Relaxed structures from a DFT study of Si(nPr)(OMe)3 adsorbed on Ru(0001), with a quarter layer of O in hcp hollows (2×2)

They can include metastable forms and reference structures, such as a clean host or a free molecule. Learned potentials proposed many of the starting structures, and made any amorphous part.

A slab (C6H16O10Ru112Si), relaxed in r2SCAN+rVV10 with the first 56 atoms held:
145
Lattice="14.2712 0 0 -7.1356 12.3592 0 0 0 31" pbc="T T F"
Ru 4.077 0.589 5
Ru 11.213 0.589 5
Ru -0.51 1.471 5
Ru 6.626 1.471 5
Ru 2.039 2.354 5
Ru 9.174 2.354 5
Ru 4.587 3.237 5
Ru 11.723 3.237 5
Ru 0 4.12 5
Ru 7.136 4.12 5
Ru 2.548 5.003 5
Ru 9.684 5.003 5
Ru -2.039 5.885 5
Ru 5.097 5.885 5
Ru 0.51 6.768 5
Ru 7.645 6.768 5
Ru -4.077 7.651 5
Ru 3.058 7.651 5
Ru -1.529 8.534 5
Ru 5.607 8.534 5
Ru 1.019 9.416 5
Ru 8.155 9.416 5
Ru -3.568 10.299 5
Ru 3.568 10.299 5
Ru -1.019 11.182 5
Ru 6.116 11.182 5
Ru -5.606 12.065 5
Ru 1.529 12.065 5
Ru 5.606 0.294 7.126
Ru 12.742 0.294 7.126
Ru 1.019 1.177 7.126
Ru 8.155 1.177 7.126
Ru 3.568 2.06 7.126
Ru 10.703 2.06 7.126
Ru -1.019 2.943 7.126
Ru 6.116 2.943 7.126
Ru 1.529 3.825 7.126
Ru 8.665 3.825 7.126
Ru 4.077 4.708 7.126
Ru 11.213 4.708 7.126
Ru -0.51 5.591 7.126
Ru 6.626 5.591 7.126
Ru 2.039 6.474 7.126
Ru 9.174 6.474 7.126
Ru -2.549 7.357 7.126
Ru 4.587 7.357 7.126
Ru 0 8.239 7.126
Ru 7.136 8.239 7.126
Ru -4.587 9.122 7.126
Ru 2.548 9.122 7.126
Ru -2.039 10.005 7.126
Ru 5.097 10.005 7.126
Ru 0.51 10.888 7.126
Ru 7.645 10.888 7.126
Ru -4.077 11.771 7.126
Ru 3.058 11.771 7.126
Ru 4.08 0.587 9.22
Ru 9.171 2.349 9.219
Ru 0.001 4.116 9.217
Ru 5.098 5.881 9.218
Ru -4.078 7.647 9.218
Ru 1.018 9.42 9.238
Ru 6.117 11.178 9.217
Ru 11.224 0.598 9.29
Ru 6.635 1.444 9.252
Ru -0.538 1.475 9.275
Ru 2.057 2.374 9.275
Ru 4.554 3.244 9.274
Ru 11.733 3.206 9.275
Ru 7.154 4.144 9.272
Ru 2.557 4.972 9.277
Ru 9.655 5.008 9.275
Ru -2.022 5.901 9.272
Ru 7.655 6.739 9.276
Ru 0.479 6.766 9.27
Ru 3.081 7.669 9.273
Ru -1.523 8.502 9.274
Ru 5.578 8.538 9.275
Ru 8.174 9.436 9.274
Ru -3.596 10.304 9.277
Ru 3.575 10.28 9.293
Ru -1 11.194 9.276
Ru -5.595 12.033 9.273
Ru 1.508 12.061 9.286
Ru 5.672 0.302 11.327
Ru 8.086 1.145 11.327
Ru 1.021 1.175 11.27
Ru 6.112 2.947 11.263
Ru 11.21 4.706 11.271
Ru 2.036 6.468 11.268
Ru 7.137 8.236 11.27
Ru -2.049 9.998 11.272
Ru 3.045 11.776 11.344
Ru 12.727 0.377 11.361
Ru 3.536 2.147 11.374
Ru 10.803 2.052 11.362
Ru -1.077 2.872 11.37
Ru 1.621 3.805 11.374
Ru 8.635 3.915 11.37
Ru 4.019 4.639 11.374
Ru 6.72 5.572 11.375
Ru -0.542 5.664 11.37
Ru 9.118 6.407 11.373
Ru -2.46 7.334 11.37
Ru 4.565 7.433 11.371
Ru -0.065 8.143 11.355
Ru 2.661 9.078 11.359
Ru -4.615 9.204 11.372
Ru 5.051 9.93 11.364
Ru 7.748 10.866 11.368
Ru 0.458 10.974 11.44
Ru -4.136 11.701 11.371
O 4.079 0.587 12.515
O 9.184 2.35 12.501
O 0.001 4.111 12.507
O 5.1 5.878 12.51
O -4.079 7.649 12.51
O 1.054 9.316 12.474
O 6.138 11.173 12.498
O 0.218 11.46 13.706
O 2.82 11.894 13.661
H 6.86 1.816 13.845
H 11.629 0.723 13.999
H -1.13 9.914 13.962
H -1.818 11.568 14.081
C -0.971 10.931 14.335
H 4.716 11.339 14.296
C 4.036 12.179 14.408
H 7.789 3.961 14.712
Si 1.479 11.962 14.661
C 7.009 1.957 14.925
H 6.036 3.898 14.908
H 9.161 1.925 15.019
H 2.867 9.419 14.988
C 6.976 3.446 15.233
H 1.154 9.008 15.173
C 8.33 1.295 15.355
H 6.164 1.452 15.405
H -0.84 10.894 15.419
H 3.805 12.33 15.465
C 1.996 9.523 15.643
O 1.687 10.901 15.873
H 7.092 3.633 16.304
H 8.392 1.25 16.447
H 2.212 9.068 16.607

A slab (C6H16O10Ru112Si), relaxed in r2SCAN+rVV10 with the first 56 atoms held:
145
Lattice="14.2712 0 0 -7.1356 12.3592 0 0 0 31" pbc="T T F"
Ru 4.077 0.589 5
Ru 11.213 0.589 5
Ru -0.51 1.471 5
Ru 6.626 1.471 5
Ru 2.039 2.354 5
Ru 9.174 2.354 5
Ru 4.587 3.237 5
Ru 11.723 3.237 5
Ru 0 4.12 5
Ru 7.136 4.12 5
Ru 2.548 5.003 5
Ru 9.684 5.003 5
Ru -2.039 5.885 5
Ru 5.097 5.885 5
Ru 0.51 6.768 5
Ru 7.645 6.768 5
Ru -4.077 7.651 5
Ru 3.058 7.651 5
Ru -1.529 8.534 5
Ru 5.607 8.534 5
Ru 1.019 9.416 5
Ru 8.155 9.416 5
Ru -3.568 10.299 5
Ru 3.568 10.299 5
Ru -1.019 11.182 5
Ru 6.116 11.182 5
Ru -5.606 12.065 5
Ru 1.529 12.065 5
Ru 5.606 0.294 7.126
Ru 12.742 0.294 7.126
Ru 1.019 1.177 7.126
Ru 8.155 1.177 7.126
Ru 3.568 2.06 7.126
Ru 10.703 2.06 7.126
Ru -1.019 2.943 7.126
Ru 6.116 2.943 7.126
Ru 1.529 3.825 7.126
Ru 8.665 3.825 7.126
Ru 4.077 4.708 7.126
Ru 11.213 4.708 7.126
Ru -0.51 5.591 7.126
Ru 6.626 5.591 7.126
Ru 2.039 6.474 7.126
Ru 9.174 6.474 7.126
Ru -2.549 7.357 7.126
Ru 4.587 7.357 7.126
Ru 0 8.239 7.126
Ru 7.136 8.239 7.126
Ru -4.587 9.122 7.126
Ru 2.548 9.122 7.126
Ru -2.039 10.005 7.126
Ru 5.097 10.005 7.126
Ru 0.51 10.888 7.126
Ru 7.645 10.888 7.126
Ru -4.077 11.771 7.126
Ru 3.058 11.771 7.126
Ru 4.074 0.583 9.219
Ru 9.175 2.35 9.217
Ru 0.001 4.115 9.218
Ru 5.096 5.882 9.218
Ru -4.079 7.654 9.239
Ru 1.02 9.413 9.217
Ru 6.119 11.181 9.22
Ru 11.231 0.609 9.274
Ru 6.636 1.44 9.275
Ru -0.542 1.478 9.274
Ru 2.058 2.378 9.272
Ru 4.558 3.243 9.276
Ru 11.732 3.206 9.277
Ru 7.152 4.136 9.272
Ru 2.558 4.973 9.276
Ru 9.653 5.001 9.269
Ru -2.016 5.903 9.273
Ru 7.652 6.737 9.274
Ru 0.481 6.772 9.275
Ru 3.077 7.67 9.274
Ru -1.522 8.515 9.293
Ru 5.579 8.538 9.277
Ru 8.175 9.429 9.277
Ru -3.589 10.295 9.287
Ru 3.579 10.268 9.273
Ru -1.008 11.191 9.29
Ru -5.597 12.037 9.253
Ru 1.5 12.069 9.275
Ru 1.015 1.181 11.263
Ru 6.113 2.94 11.271
Ru 11.211 4.702 11.267
Ru 2.04 6.471 11.27
Ru 7.125 8.232 11.272
Ru -2.051 10.01 11.345
Ru 7.712 10.896 11.328
Ru -4.147 11.739 11.328
Ru 3.06 11.768 11.269
Ru 5.706 0.286 11.363
Ru 12.711 0.381 11.374
Ru 8.097 1.106 11.37
Ru 10.795 2.039 11.374
Ru 3.538 2.15 11.37
Ru -1.077 2.873 11.375
Ru 1.623 3.806 11.376
Ru 8.633 3.898 11.369
Ru 4.021 4.641 11.373
Ru 6.714 5.568 11.37
Ru -0.532 5.667 11.371
Ru 9.11 6.377 11.354
Ru -2.436 7.312 11.359
Ru 4.559 7.439 11.372
Ru -0.045 8.164 11.363
Ru 2.652 9.101 11.367
Ru -4.638 9.208 11.442
Ru 5.039 9.936 11.371
Ru 0.495 10.971 11.361
O 4.087 0.585 12.501
O 9.175 2.345 12.507
O 0.003 4.113 12.51
O 5.096 5.883 12.51
O -4.044 7.55 12.472
O 1.043 9.407 12.497
O 6.117 11.18 12.515
O -4.868 9.694 13.709
O -2.263 10.11 13.661
H 1.769 0.057 13.884
H 8.054 8.149 13.963
H -0.567 11.266 13.997
H 7.367 9.804 14.068
C 8.212 9.167 14.332
H -0.378 9.52 14.299
C -1.042 10.373 14.408
Si -3.603 10.186 14.663
H 2.701 2.192 14.773
H 4.089 0.148 15.007
C 1.935 0.181 14.965
H 0.953 2.118 15.001
H -2.228 7.636 14.983
H -3.943 7.235 15.17
C 1.901 1.665 15.3
H 8.333 9.135 15.418
C -3.871 11.878 15.362
H -1.273 10.53 15.465
H -6.036 12.024 15.451
C -3.097 7.743 15.64
O -3.399 9.122 15.873
H 2.036 1.832 16.371
H -3.783 11.832 16.452
H -2.885 7.284 16.603

A slab (C6H16O10Ru112Si), relaxed in r2SCAN+rVV10 with the first 56 atoms held:
145
Lattice="14.2712 0 0 -7.1356 12.3592 0 0 0 31" pbc="T T F"
Ru 4.077 0.589 5
Ru 11.213 0.589 5
Ru -0.51 1.471 5
Ru 6.626 1.471 5
Ru 2.039 2.354 5
Ru 9.174 2.354 5
Ru 4.587 3.237 5
Ru 11.723 3.237 5
Ru 0 4.12 5
Ru 7.136 4.12 5
Ru 2.548 5.003 5
Ru 9.684 5.003 5
Ru -2.039 5.885 5
Ru 5.097 5.885 5
Ru 0.51 6.768 5
Ru 7.645 6.768 5
Ru -4.077 7.651 5
Ru 3.058 7.651 5
Ru -1.529 8.534 5
Ru 5.607 8.534 5
Ru 1.019 9.416 5
Ru 8.155 9.416 5
Ru -3.568 10.299 5
Ru 3.568 10.299 5
Ru -1.019 11.182 5
Ru 6.116 11.182 5
Ru -5.606 12.065 5
Ru 1.529 12.065 5
Ru 5.606 0.294 7.126
Ru 12.742 0.294 7.126
Ru 1.019 1.177 7.126
Ru 8.155 1.177 7.126
Ru 3.568 2.06 7.126
Ru 10.703 2.06 7.126
Ru -1.019 2.943 7.126
Ru 6.116 2.943 7.126
Ru 1.529 3.825 7.126
Ru 8.665 3.825 7.126
Ru 4.077 4.708 7.126
Ru 11.213 4.708 7.126
Ru -0.51 5.591 7.126
Ru 6.626 5.591 7.126
Ru 2.039 6.474 7.126
Ru 9.174 6.474 7.126
Ru -2.549 7.357 7.126
Ru 4.587 7.357 7.126
Ru 0 8.239 7.126
Ru 7.136 8.239 7.126
Ru -4.587 9.122 7.126
Ru 2.548 9.122 7.126
Ru -2.039 10.005 7.126
Ru 5.097 10.005 7.126
Ru 0.51 10.888 7.126
Ru 7.645 10.888 7.126
Ru -4.077 11.771 7.126
Ru 3.058 11.771 7.126
Ru 4.077 0.585 9.218
Ru 9.173 2.357 9.239
Ru 0 4.116 9.217
Ru 5.099 5.884 9.219
Ru -4.081 7.644 9.222
Ru 1.02 9.413 9.217
Ru 6.117 11.178 9.217
Ru 11.236 0.605 9.269
Ru 6.632 1.44 9.274
Ru -0.538 1.475 9.271
Ru 2.058 2.373 9.274
Ru 4.559 3.242 9.277
Ru 11.73 3.219 9.289
Ru 7.154 4.133 9.276
Ru 2.559 4.971 9.273
Ru 9.662 5 9.291
Ru -2.029 5.895 9.289
Ru 7.656 6.741 9.258
Ru 0.481 6.772 9.274
Ru 3.076 7.672 9.274
Ru -1.519 8.503 9.275
Ru 5.574 8.54 9.273
Ru 8.174 9.44 9.272
Ru -3.597 10.305 9.276
Ru 3.576 10.269 9.277
Ru -1.003 11.198 9.272
Ru -5.596 12.035 9.275
Ru 1.498 12.063 9.27
Ru 1.02 1.174 11.269
Ru 6.106 2.936 11.272
Ru 11.202 4.71 11.345
Ru 6.692 5.601 11.331
Ru 9.101 6.439 11.345
Ru 2.04 6.472 11.269
Ru 7.13 8.245 11.262
Ru -2.042 10.003 11.271
Ru 3.057 11.765 11.268
Ru 5.695 0.272 11.37
Ru 12.722 0.37 11.365
Ru 8.088 1.08 11.356
Ru 10.816 2.014 11.352
Ru 3.539 2.142 11.372
Ru -1.062 2.866 11.359
Ru 1.631 3.804 11.367
Ru 8.611 3.914 11.44
Ru 4.019 4.639 11.37
Ru -0.525 5.674 11.359
Ru -2.452 7.35 11.362
Ru 4.554 7.445 11.373
Ru -0.058 8.168 11.369
Ru 2.639 9.102 11.374
Ru -4.617 9.212 11.373
Ru 5.039 9.935 11.374
Ru 7.739 10.869 11.374
Ru 0.478 10.961 11.37
Ru -4.134 11.704 11.372
O 4.076 0.586 12.509
O 9.21 2.254 12.473
O 0.018 4.108 12.498
O 5.091 5.886 12.514
O -4.069 7.647 12.505
O 1.019 9.407 12.507
O 6.119 11.177 12.509
O 8.418 4.41 13.723
O 11.007 4.83 13.67
H 11.623 2.2 13.949
H 6.998 2.921 14.047
H 6.384 4.607 14.02
H -1.777 6.233 13.998
H -1.284 4.538 14.249
C 7.194 3.956 14.346
C -2.079 5.263 14.399
H 10.54 0.032 14.492
Si 9.778 4.317 14.68
H 5.134 12.34 14.837
C 11.381 1.958 14.993
H 8.41 6.854 14.957
C 11.327 0.444 15.134
H 9.229 2.016 15.056
H -4.158 7.283 15.183
C 10.063 2.638 15.401
H 7.283 4.01 15.435
H -2.313 5.367 15.46
H 12.206 2.364 15.588
C 9.264 6.765 15.635
O 9.58 5.391 15.884
H 11.105 0.147 16.162
H 9.979 2.691 16.491
H 9.019 7.226 16.59

A slab (C6H16O10Ru112Si), relaxed in r2SCAN+rVV10 with the first 56 atoms held:
145
Lattice="14.2712 0 0 -7.1356 12.3592 0 0 0 31" pbc="T T F"
Ru 4.077 0.589 5
Ru 11.213 0.589 5
Ru -0.51 1.471 5
Ru 6.626 1.471 5
Ru 2.039 2.354 5
Ru 9.174 2.354 5
Ru 4.587 3.237 5
Ru 11.723 3.237 5
Ru 0 4.12 5
Ru 7.136 4.12 5
Ru 2.548 5.003 5
Ru 9.684 5.003 5
Ru -2.039 5.885 5
Ru 5.097 5.885 5
Ru 0.51 6.768 5
Ru 7.645 6.768 5
Ru -4.077 7.651 5
Ru 3.058 7.651 5
Ru -1.529 8.534 5
Ru 5.607 8.534 5
Ru 1.019 9.416 5
Ru 8.155 9.416 5
Ru -3.568 10.299 5
Ru 3.568 10.299 5
Ru -1.019 11.182 5
Ru 6.116 11.182 5
Ru -5.606 12.065 5
Ru 1.529 12.065 5
Ru 5.606 0.294 7.126
Ru 12.742 0.294 7.126
Ru 1.019 1.177 7.126
Ru 8.155 1.177 7.126
Ru 3.568 2.06 7.126
Ru 10.703 2.06 7.126
Ru -1.019 2.943 7.126
Ru 6.116 2.943 7.126
Ru 1.529 3.825 7.126
Ru 8.665 3.825 7.126
Ru 4.077 4.708 7.126
Ru 11.213 4.708 7.126
Ru -0.51 5.591 7.126
Ru 6.626 5.591 7.126
Ru 2.039 6.474 7.126
Ru 9.174 6.474 7.126
Ru -2.549 7.357 7.126
Ru 4.587 7.357 7.126
Ru 0 8.239 7.126
Ru 7.136 8.239 7.126
Ru -4.587 9.122 7.126
Ru 2.548 9.122 7.126
Ru -2.039 10.005 7.126
Ru 5.097 10.005 7.126
Ru 0.51 10.888 7.126
Ru 7.645 10.888 7.126
Ru -4.077 11.771 7.126
Ru 3.058 11.771 7.126
Ru 4.082 0.585 9.222
Ru 9.172 2.35 9.219
Ru 0 4.114 9.217
Ru 5.097 5.881 9.217
Ru -4.078 7.648 9.217
Ru 1.017 9.42 9.235
Ru 6.116 11.18 9.216
Ru 11.231 0.608 9.278
Ru 6.632 1.441 9.259
Ru -0.538 1.476 9.277
Ru 2.056 2.374 9.275
Ru 4.554 3.244 9.274
Ru 11.732 3.205 9.275
Ru 7.154 4.142 9.271
Ru 2.556 4.972 9.277
Ru 9.655 5.006 9.273
Ru -2.023 5.904 9.273
Ru 7.653 6.737 9.274
Ru 0.478 6.766 9.27
Ru 3.082 7.667 9.268
Ru -1.527 8.513 9.29
Ru 5.58 8.537 9.272
Ru 8.171 9.438 9.274
Ru -3.585 10.302 9.289
Ru 3.579 10.271 9.273
Ru -1.004 11.192 9.291
Ru -5.599 12.034 9.275
Ru 1.503 12.064 9.279
Ru 5.691 0.311 11.35
Ru 8.099 1.143 11.334
Ru 1.017 1.177 11.271
Ru 6.112 2.948 11.263
Ru 11.208 4.702 11.27
Ru 2.039 6.47 11.268
Ru -0.061 8.134 11.346
Ru 7.134 8.235 11.269
Ru -2.04 10.012 11.346
Ru 3.066 11.77 11.274
Ru 12.713 0.377 11.373
Ru 10.8 2.04 11.375
Ru 3.535 2.149 11.373
Ru -1.078 2.872 11.373
Ru 1.619 3.805 11.375
Ru 8.635 3.911 11.37
Ru 4.02 4.639 11.373
Ru 6.718 5.571 11.373
Ru -0.542 5.662 11.368
Ru 9.11 6.399 11.365
Ru -2.463 7.322 11.364
Ru 4.566 7.433 11.37
Ru 2.668 9.086 11.353
Ru -4.631 9.198 11.358
Ru 5.045 9.937 11.368
Ru 7.737 10.87 11.372
Ru 0.493 10.988 11.439
Ru -4.148 11.712 11.36
O 4.07 0.582 12.505
O 9.18 2.357 12.513
O 0.001 4.112 12.509
O 5.099 5.879 12.509
O -4.086 7.632 12.497
O 1.055 9.311 12.454
O 6.121 11.181 12.509
O -2.011 10.247 13.659
O 0.322 11.416 13.747
H -4.063 10.194 13.888
H 2.382 11.451 14.013
H 8.687 0.671 14.132
H -0.313 8.102 14.382
H -3.224 8.702 14.375
C -3.183 9.789 14.39
C 1.492 11.971 14.383
H 1.691 6.721 14.515
H 2.041 9.168 14.68
Si -0.676 10.442 14.652
H 4.666 0.299 15.117
C -0.033 8.797 15.186
H -3.143 10.164 15.414
H 6.268 0.969 15.478
C 1.901 7.193 15.481
C 1.472 8.655 15.458
H 1.426 11.852 15.467
H 2.97 7.091 15.675
C 5.498 0.276 15.827
O -1.105 11.312 15.958
H -0.607 8.483 16.066
H 1.358 6.63 16.245
H 1.725 9.137 16.407
H 5.15 0.591 16.809

A slab (C6H16O10Ru112Si), relaxed in r2SCAN+rVV10 with the first 56 atoms held:
145
Lattice="14.2712 0 0 -7.1356 12.3592 0 0 0 31" pbc="T T F"
Ru 4.077 0.589 5
Ru 11.213 0.589 5
Ru -0.51 1.471 5
Ru 6.626 1.471 5
Ru 2.039 2.354 5
Ru 9.174 2.354 5
Ru 4.587 3.237 5
Ru 11.723 3.237 5
Ru 0 4.12 5
Ru 7.136 4.12 5
Ru 2.548 5.003 5
Ru 9.684 5.003 5
Ru -2.039 5.885 5
Ru 5.097 5.885 5
Ru 0.51 6.768 5
Ru 7.645 6.768 5
Ru -4.077 7.651 5
Ru 3.058 7.651 5
Ru -1.529 8.534 5
Ru 5.607 8.534 5
Ru 1.019 9.416 5
Ru 8.155 9.416 5
Ru -3.568 10.299 5
Ru 3.568 10.299 5
Ru -1.019 11.182 5
Ru 6.116 11.182 5
Ru -5.606 12.065 5
Ru 1.529 12.065 5
Ru 5.606 0.294 7.126
Ru 12.742 0.294 7.126
Ru 1.019 1.177 7.126
Ru 8.155 1.177 7.126
Ru 3.568 2.06 7.126
Ru 10.703 2.06 7.126
Ru -1.019 2.943 7.126
Ru 6.116 2.943 7.126
Ru 1.529 3.825 7.126
Ru 8.665 3.825 7.126
Ru 4.077 4.708 7.126
Ru 11.213 4.708 7.126
Ru -0.51 5.591 7.126
Ru 6.626 5.591 7.126
Ru 2.039 6.474 7.126
Ru 9.174 6.474 7.126
Ru -2.549 7.357 7.126
Ru 4.587 7.357 7.126
Ru 0 8.239 7.126
Ru 7.136 8.239 7.126
Ru -4.587 9.122 7.126
Ru 2.548 9.122 7.126
Ru -2.039 10.005 7.126
Ru 5.097 10.005 7.126
Ru 0.51 10.888 7.126
Ru 7.645 10.888 7.126
Ru -4.077 11.771 7.126
Ru 3.058 11.771 7.126
Ru 4.077 0.581 9.22
Ru 9.176 2.353 9.219
Ru -0.001 4.119 9.217
Ru 5.096 5.876 9.216
Ru -4.077 7.652 9.219
Ru 1.017 9.415 9.215
Ru 6.117 11.184 9.248
Ru 11.23 0.609 9.288
Ru 6.636 1.44 9.277
Ru -0.539 1.474 9.276
Ru 2.054 2.367 9.285
Ru 4.558 3.24 9.277
Ru 11.724 3.211 9.26
Ru 7.152 4.139 9.275
Ru 2.558 4.969 9.274
Ru 9.649 5.01 9.273
Ru -2.021 5.909 9.27
Ru 7.651 6.741 9.278
Ru 0.48 6.772 9.273
Ru 3.07 7.665 9.268
Ru -1.52 8.503 9.271
Ru 5.577 8.53 9.264
Ru 8.172 9.434 9.28
Ru -3.598 10.304 9.263
Ru 3.569 10.267 9.264
Ru -0.997 11.206 9.274
Ru -5.604 12.035 9.284
Ru 1.507 12.071 9.287
Ru 1.019 1.182 11.278
Ru -1.072 2.925 11.332
Ru 6.116 2.94 11.272
Ru 11.206 4.721 11.263
Ru 2.033 6.465 11.268
Ru 7.13 8.235 11.271
Ru -4.591 9.188 11.349
Ru 5.001 9.881 11.332
Ru -2.032 10.003 11.263
Ru -4.106 11.709 11.347
Ru 3.069 11.761 11.291
Ru 5.709 0.275 11.377
Ru 12.703 0.453 11.429
Ru 8.099 1.115 11.374
Ru 3.541 2.142 11.374
Ru 10.781 2.072 11.356
Ru 1.629 3.805 11.373
Ru 8.631 3.916 11.373
Ru 4.019 4.635 11.372
Ru 6.718 5.572 11.373
Ru -0.537 5.684 11.369
Ru 9.114 6.406 11.374
Ru -2.452 7.338 11.372
Ru 4.553 7.424 11.363
Ru -0.061 8.171 11.366
Ru 2.626 9.088 11.361
Ru 0.48 10.974 11.371
Ru 7.788 10.845 11.459
O 4.089 0.589 12.512
O 9.173 2.359 12.51
O 0.013 4.137 12.506
O 5.096 5.877 12.505
O -4.073 7.643 12.512
O 1.013 9.409 12.498
O 6.023 11.138 12.468
H 3.497 11.51 13.465
O 13.25 0.752 13.716
O 7.884 10.85 13.788
H 12.431 2.613 13.973
H -4.583 9.94 14.115
H 4.869 9.629 14.28
Si 6.441 11.571 14.351
H -4.59 11.698 14.412
C 13.095 1.935 14.515
C -5.159 10.773 14.523
C 3.618 11.365 14.568
H -0.21 2.417 14.663
H 2.299 9.655 14.703
C 4.916 10.582 14.823
H 1.472 11.205 14.85
H 10.818 0.023 14.968
C 2.384 10.664 15.109
H 12.657 1.685 15.479
H -5.357 10.59 15.577
O 7.009 12.127 15.82
H 4.946 10.324 15.887
H 2.442 10.59 16.198
H 7.052 10.357 16.94
C 6.988 11.446 17.053
H 6.072 11.673 17.61
H -6.429 11.776 17.649

The free adsorbate (C6H16O3Si), relaxed in r2SCAN+rVV10:
26
C6H16O3Si
Si 0.441 -0.508 -0.456
C -1.352 3.149 0.697
C -1.197 1.657 0.43
C 0.179 1.299 -0.145
H -2.337 3.386 1.102
H -0.602 3.495 1.412
H -1.219 3.725 -0.222
H -1.358 1.099 1.357
H -1.979 1.332 -0.263
H 0.34 1.836 -1.087
H 0.961 1.651 0.54
C 3.103 -0.348 -0.572
O 1.892 -0.822 -1.137
H 3.224 0.726 -0.742
H 3.929 -0.87 -1.054
H 3.15 -0.539 0.506
C 0.469 -2.631 1.172
O 0.297 -1.23 1.01
H 0.365 -2.865 2.231
H -0.286 -3.191 0.612
H 1.458 -2.95 0.832
C -1.948 -1.49 -1.226
O -0.602 -1.164 -1.524
H -2.167 -2.48 -1.629
H -2.141 -1.499 -0.148
H -2.622 -0.768 -1.694

A slab (C6H16O10Ru112Si), relaxed in rev-vdW-DF2 with the first 56 atoms held:
145
Lattice="14.3468 0 0 -7.1734 12.4247 0 0 0 31.1643" pbc="T T F"
Ru 4.099 0.592 5.027
Ru 11.272 0.592 5.027
Ru -0.513 1.479 5.027
Ru 6.661 1.479 5.027
Ru 2.05 2.366 5.027
Ru 9.223 2.366 5.027
Ru 4.611 3.254 5.027
Ru 11.785 3.254 5.027
Ru 0 4.142 5.027
Ru 7.174 4.142 5.027
Ru 2.562 5.029 5.027
Ru 9.735 5.029 5.027
Ru -2.05 5.916 5.027
Ru 5.124 5.916 5.027
Ru 0.513 6.804 5.027
Ru 7.686 6.804 5.027
Ru -4.099 7.692 5.027
Ru 3.074 7.692 5.027
Ru -1.537 8.579 5.027
Ru 5.637 8.579 5.027
Ru 1.024 9.466 5.027
Ru 8.198 9.466 5.027
Ru -3.587 10.354 5.027
Ru 3.587 10.354 5.027
Ru -1.024 11.241 5.027
Ru 6.148 11.241 5.027
Ru -5.636 12.129 5.027
Ru 1.537 12.129 5.027
Ru 5.636 0.296 7.164
Ru 12.809 0.296 7.164
Ru 1.024 1.183 7.164
Ru 8.198 1.183 7.164
Ru 3.587 2.071 7.164
Ru 10.76 2.071 7.164
Ru -1.024 2.959 7.164
Ru 6.148 2.959 7.164
Ru 1.537 3.845 7.164
Ru 8.711 3.845 7.164
Ru 4.099 4.733 7.164
Ru 11.272 4.733 7.164
Ru -0.513 5.621 7.164
Ru 6.661 5.621 7.164
Ru 2.05 6.508 7.164
Ru 9.223 6.508 7.164
Ru -2.562 7.396 7.164
Ru 4.611 7.396 7.164
Ru 0 8.283 7.164
Ru 7.174 8.283 7.164
Ru -4.611 9.17 7.164
Ru 2.561 9.17 7.164
Ru -2.05 10.058 7.164
Ru 5.124 10.058 7.164
Ru 0.513 10.946 7.164
Ru 7.686 10.946 7.164
Ru -4.099 11.833 7.164
Ru 3.074 11.833 7.164
Ru 4.101 0.59 9.27
Ru 11.282 0.6 9.337
Ru -0.539 1.483 9.321
Ru 6.67 1.453 9.301
Ru 2.066 2.385 9.322
Ru 9.22 2.362 9.268
Ru 11.794 3.225 9.321
Ru 4.58 3.261 9.32
Ru 0.001 4.139 9.268
Ru 7.191 4.165 9.318
Ru 2.57 5 9.324
Ru 9.708 5.035 9.322
Ru -2.034 5.931 9.319
Ru 5.124 5.913 9.269
Ru 0.483 6.802 9.317
Ru 7.695 6.777 9.323
Ru -4.1 7.688 9.269
Ru 3.095 7.709 9.32
Ru -1.532 8.55 9.32
Ru 5.609 8.583 9.322
Ru 1.023 9.471 9.289
Ru 8.216 9.484 9.321
Ru 3.592 10.337 9.341
Ru -3.613 10.358 9.323
Ru 6.149 11.238 9.268
Ru -1.005 11.253 9.325
Ru -5.626 12.1 9.319
Ru 1.517 12.124 9.337
Ru 1.026 1.181 11.332
Ru 6.144 2.962 11.325
Ru 11.269 4.731 11.333
Ru 2.047 6.503 11.33
Ru 7.174 8.281 11.332
Ru -2.06 10.05 11.333
Ru 5.702 0.303 11.389
Ru 12.796 0.378 11.418
Ru 8.129 1.153 11.389
Ru 10.856 2.066 11.42
Ru 3.556 2.155 11.433
Ru -1.081 2.89 11.428
Ru 1.627 3.825 11.433
Ru 8.681 3.934 11.428
Ru 4.042 4.665 11.433
Ru 6.752 5.602 11.434
Ru -0.544 5.692 11.428
Ru 9.167 6.443 11.431
Ru -2.476 7.374 11.428
Ru 4.59 7.47 11.43
Ru -0.064 8.189 11.414
Ru 2.672 9.127 11.419
Ru -4.64 9.251 11.431
Ru 5.08 9.985 11.422
Ru 7.786 10.925 11.427
Ru -4.155 11.766 11.43
Ru 3.061 11.84 11.411
Ru 0.46 11.031 11.501
O 1.059 9.366 12.54
O 4.101 0.589 12.582
O 9.232 2.365 12.567
O 0.001 4.134 12.573
O 5.127 5.91 12.576
O -4.1 7.69 12.575
O 6.168 11.232 12.564
O 0.235 11.516 13.812
O 2.852 11.975 13.753
H 6.85 1.838 13.979
H 11.656 0.821 14.09
H -1.149 9.987 14.066
H -1.805 11.663 14.223
H 4.792 11.496 14.358
C -0.96 11.001 14.455
C 4.07 12.308 14.491
Si 1.5 12.053 14.764
H 7.743 4.007 14.87
C 7.025 1.965 15.065
H 9.189 1.981 15.07
H 5.986 3.884 15.112
H 1.344 9.124 15.146
C 8.378 1.334 15.448
C 6.955 3.452 15.404
H 3.069 9.533 15.358
H -0.813 10.943 15.544
H 11.019 0.006 15.563
H 6.201 1.426 15.564
C 2.067 9.626 15.808
O 1.723 11.008 16.005
H 8.485 1.299 16.545
H 7.095 3.623 16.483
H 2.067 9.141 16.792
